Relaxed structures: Fm-3m Ag(111) on Pm-3m TmTl(111)

13 cells of Ag(111) on 4 of TmTl(111), with [4-1-3] along [10-1]; the film is strained by +0.7% and +0.7% in the plane and −0.4% along its normal. The learned potential PET-MAD placed the film on the substrate, for up to three pairs of terminations. DFT then relaxed up to 6 Å on each side of the interface, with the rest of the substrate held and the rest of the film rigid, and the same atoms of each slab alone.

The interface (Ag65Tl24Tm24), relaxed in r2SCAN+rVV10:
113
Lattice="10.4859 0 0 -5.243 9.0811 0 0 0 38.4" pbc="T T F"
Tm 0.002 0 7.573
Tm 5.245 0 7.573
Tm -2.619 4.541 7.573
Tm 2.623 4.541 7.573
Tl 0.002 3.027 8.096
Tl 5.245 3.027 8.096
Tl -2.619 7.567 8.096
Tl 2.624 7.567 8.096
Tm 2.622 1.512 9.491
Tm 7.865 1.512 9.491
Tm 0.001 6.053 9.491
Tm 5.244 6.053 9.491
Tl 0.001 0 10.69
Tl 5.244 0 10.69
Tl -2.621 4.541 10.69
Tl 2.622 4.541 10.69
Tm -0.001 3.025 11.702
Tm 5.242 3.025 11.702
Tm -2.623 7.566 11.702
Tm 2.62 7.566 11.702
Tl 2.622 1.514 12.858
Tl 7.865 1.514 12.858
Tl 0 6.054 12.858
Tl 5.243 6.054 12.858
Tm 0 0 13.928
Tm 5.243 0 13.928
Tm -2.621 4.54 13.928
Tm 2.622 4.54 13.928
Tl 2.618 7.576 15.037
Tl -0.036 3.019 15.062
Tl 5.247 3.067 15.061
Tl -2.612 7.549 15.08
Tm 2.627 1.517 16.013
Tm 7.82 1.517 16.08
Tm 0.019 6.01 16.086
Tm 5.263 6.094 16.082
Tl 2.718 4.508 17.126
Tl -0.129 9 17.126
Tl -0.013 0.169 17.152
Tl 7.848 4.548 17.268
Tm 2.623 7.584 18.459
Tm 5.424 2.66 18.639
Tm 0.198 3.432 18.673
Tm -3.057 7.556 18.668
Tl 2.581 1.524 18.983
Tl 8.287 1.525 19.05
Tl 4.981 5.674 19.054
Tl -0.217 6.493 19.072
Ag 7.842 4.566 21.203
Ag 2.971 5.981 21.249
Ag 1.378 0.344 21.32
Ag 4.232 1.063 21.312
Ag 2.181 3.174 21.315
Ag 1.028 8.064 21.282
Ag 3.806 8.719 21.264
Ag 6.93 1.804 21.429
Ag -0.65 2.435 21.377
Ag 4.992 3.884 21.366
Ag 0.205 5.148 21.444
Ag 5.914 6.717 21.439
Ag -1.794 7.36 21.373
Ag 7.446 0.128 23.69
Ag -0.233 0.799 23.69
Ag 2.599 1.523 23.701
Ag 5.388 2.24 23.717
Ag 8.238 2.937 23.704
Ag 0.585 3.589 23.723
Ag 3.381 4.34 23.683
Ag 6.238 5.013 23.703
Ag -1.447 5.709 23.701
Ag 1.39 6.426 23.696
Ag 4.198 7.11 23.689
Ag -3.428 7.833 23.718
Ag -0.603 8.523 23.691
Ag 5.822 0.589 26.039
Ag 8.645 1.288 26.039
Ag 0.982 1.986 26.039
Ag 3.806 2.685 26.039
Ag 6.629 3.383 26.039
Ag -1.034 4.082 26.039
Ag 1.789 4.78 26.039
Ag 4.612 5.479 26.039
Ag -3.051 6.178 26.039
Ag -0.228 6.876 26.039
Ag 2.596 7.575 26.039
Ag 5.419 8.273 26.039
Ag -2.244 8.972 26.039
Ag 1.39 0.356 28.376
Ag 4.213 1.054 28.376
Ag 7.036 1.753 28.376
Ag -0.627 2.451 28.376
Ag 2.196 3.15 28.376
Ag 5.02 3.848 28.376
Ag 7.843 4.547 28.376
Ag 0.18 5.245 28.376
Ag 3.003 5.944 28.376
Ag 5.826 6.643 28.376
Ag -1.837 7.341 28.376
Ag 0.986 8.04 28.376
Ag 3.81 8.738 28.376
Ag 7.437 0.124 30.722
Ag -0.226 0.823 30.722
Ag 2.598 1.521 30.722
Ag 5.421 2.22 30.722
Ag 8.244 2.918 30.722
Ag 0.581 3.617 30.722
Ag 3.404 4.316 30.722
Ag 6.227 5.014 30.722
Ag -1.435 5.713 30.722
Ag 1.388 6.411 30.722
Ag 4.211 7.11 30.722
Ag -3.452 7.808 30.722
Ag -0.629 8.507 30.722

The strained slab of Fm-3m Ag(111) alone (Ag65), relaxed in r2SCAN+rVV10:
65
Lattice="10.4859 0 0 -5.243 9.0811 0 0 0 22.4" pbc="T T F"
Ag 1.38 0.362 6.522
Ag 4.206 1.06 6.523
Ag 7.027 1.758 6.522
Ag -0.634 2.459 6.522
Ag 2.187 3.155 6.524
Ag 5.01 3.855 6.524
Ag 7.834 4.552 6.517
Ag 0.171 5.25 6.527
Ag 2.997 5.95 6.524
Ag 5.822 6.648 6.527
Ag -1.843 7.346 6.524
Ag 0.978 8.046 6.526
Ag 3.803 8.744 6.524
Ag 7.434 0.132 8.869
Ag -0.231 0.83 8.867
Ag 2.593 1.53 8.868
Ag 5.417 2.224 8.868
Ag 8.239 2.927 8.867
Ag 0.574 3.623 8.873
Ag 3.401 4.321 8.869
Ag 6.228 5.017 8.868
Ag -1.443 5.72 8.872
Ag 1.384 6.418 8.869
Ag 4.205 7.115 8.87
Ag -3.455 7.817 8.87
Ag -0.632 8.514 8.871
Ag 5.818 0.596 11.2
Ag 8.641 1.295 11.2
Ag 0.979 1.993 11.2
Ag 3.802 2.692 11.2
Ag 6.625 3.39 11.2
Ag -1.038 4.089 11.2
Ag 1.785 4.787 11.2
Ag 4.608 5.486 11.2
Ag -3.054 6.184 11.2
Ag -0.231 6.883 11.2
Ag 2.592 7.582 11.2
Ag 5.415 8.28 11.2
Ag -2.248 8.979 11.2
Ag 1.386 0.362 13.537
Ag 4.209 1.061 13.537
Ag 7.032 1.76 13.537
Ag -0.631 2.458 13.537
Ag 2.193 3.157 13.537
Ag 5.016 3.855 13.537
Ag 7.839 4.554 13.537
Ag 0.176 5.252 13.537
Ag 2.999 5.951 13.537
Ag 5.822 6.649 13.537
Ag -1.841 7.348 13.537
Ag 0.983 8.046 13.537
Ag 3.806 8.745 13.537
Ag 7.434 0.131 15.883
Ag -0.229 0.83 15.883
Ag 2.594 1.528 15.883
Ag 5.417 2.227 15.883
Ag 8.24 2.925 15.883
Ag 0.577 3.624 15.883
Ag 3.4 4.322 15.883
Ag 6.224 5.021 15.883
Ag -1.439 5.719 15.883
Ag 1.384 6.418 15.883
Ag 4.207 7.116 15.883
Ag -3.456 7.815 15.883
Ag -0.633 8.514 15.883

The interface (Ag65Tl24Tm24), relaxed in r2SCAN+rVV10:
113
Lattice="10.4859 0 0 -5.243 9.0811 0 0 0 38.4" pbc="T T F"
Tl 0.002 3.034 7.433
Tl 5.245 3.034 7.433
Tl -2.619 7.574 7.433
Tl 2.624 7.574 7.433
Tm 2.623 1.516 8.374
Tm 7.866 1.516 8.374
Tm 0.001 6.056 8.374
Tm 5.244 6.056 8.374
Tl 5.239 0 9.283
Tl 10.482 0 9.283
Tl 2.618 4.541 9.283
Tl 7.861 4.541 9.283
Tm -0.003 3.026 10.631
Tm 5.24 3.026 10.631
Tm -2.625 7.566 10.631
Tm 2.618 7.566 10.631
Tl 2.622 1.516 11.699
Tl 7.865 1.516 11.699
Tl 0.001 6.056 11.699
Tl 5.244 6.056 11.699
Tm 0 0 12.828
Tm 5.243 0 12.828
Tm -2.621 4.54 12.828
Tm 2.622 4.54 12.828
Tl 0 3.027 13.898
Tl 5.243 3.027 13.898
Tl -2.621 7.568 13.898
Tl 2.622 7.568 13.898
Tm -0.017 6.061 15.026
Tm 2.58 1.511 15.082
Tm 7.873 1.523 15.076
Tm 5.253 6.087 15.078
Tl 0.006 0.033 16.01
Tl -2.579 4.557 16.013
Tl 2.603 4.564 15.986
Tl -0.033 9.061 15.993
Tm 5.213 3.031 17.16
Tm 2.546 7.538 17.229
Tm 0.033 3.127 17.321
Tm -2.544 7.568 17.31
Tl 7.866 1.473 18.429
Tl 5.361 6.095 18.45
Tl 2.626 1.582 18.594
Tl -0.001 6.025 18.754
Tm 0.032 0.036 19.063
Tm 5.214 0.082 19.089
Tm 7.825 4.436 19.085
Tm 2.76 4.587 19.079
Ag 2.59 7.84 20.307
Ag 0.963 2.429 21.1
Ag -3.12 6.582 21.242
Ag 2.909 0.244 21.284
Ag 8.672 1.699 21.272
Ag 4.55 5.866 21.337
Ag 3.827 2.989 21.354
Ag -0.248 7.316 21.446
Ag 6.562 3.747 21.526
Ag -1.001 4.518 21.457
Ag 5.955 0.967 21.618
Ag 1.739 5.28 21.594
Ag 5.303 8.614 21.72
Ag -0.615 2.824 23.692
Ag 2.168 3.531 23.718
Ag -2.651 4.967 23.736
Ag -1.89 7.755 23.711
Ag 8.94 0.094 23.789
Ag 1.388 0.789 23.761
Ag 4.184 1.431 23.754
Ag 7.046 2.191 23.832
Ag 4.945 4.242 23.763
Ag 0.135 5.649 23.836
Ag 3.027 6.406 23.752
Ag 5.831 6.977 23.812
Ag 0.971 8.389 23.788
Ag 7.426 0.527 26.097
Ag -0.237 1.225 26.097
Ag 2.586 1.924 26.097
Ag 5.41 2.622 26.097
Ag 8.233 3.321 26.097
Ag 0.57 4.019 26.097
Ag 3.393 4.718 26.097
Ag 6.216 5.417 26.097
Ag -1.447 6.115 26.097
Ag 1.377 6.814 26.097
Ag 4.2 7.512 26.097
Ag -3.463 8.211 26.097
Ag -0.64 8.909 26.097
Ag 2.994 0.293 28.435
Ag 5.817 0.992 28.435
Ag 8.64 1.69 28.435
Ag 0.977 2.389 28.435
Ag 3.8 3.087 28.435
Ag 6.624 3.786 28.435
Ag -1.039 4.484 28.435
Ag 1.784 5.183 28.435
Ag 4.607 5.881 28.435
Ag -3.056 6.58 28.435
Ag -0.233 7.278 28.435
Ag 2.59 7.977 28.435
Ag 5.413 8.675 28.435
Ag 9.041 0.062 30.78
Ag 1.378 0.76 30.78
Ag 4.202 1.459 30.78
Ag 7.025 2.157 30.78
Ag -0.638 2.856 30.78
Ag 2.185 3.554 30.78
Ag 5.008 4.253 30.78
Ag -2.655 4.951 30.78
Ag 0.168 5.65 30.78
Ag 2.992 6.349 30.78
Ag 5.815 7.047 30.78
Ag -1.848 7.746 30.78
Ag 0.975 8.444 30.78
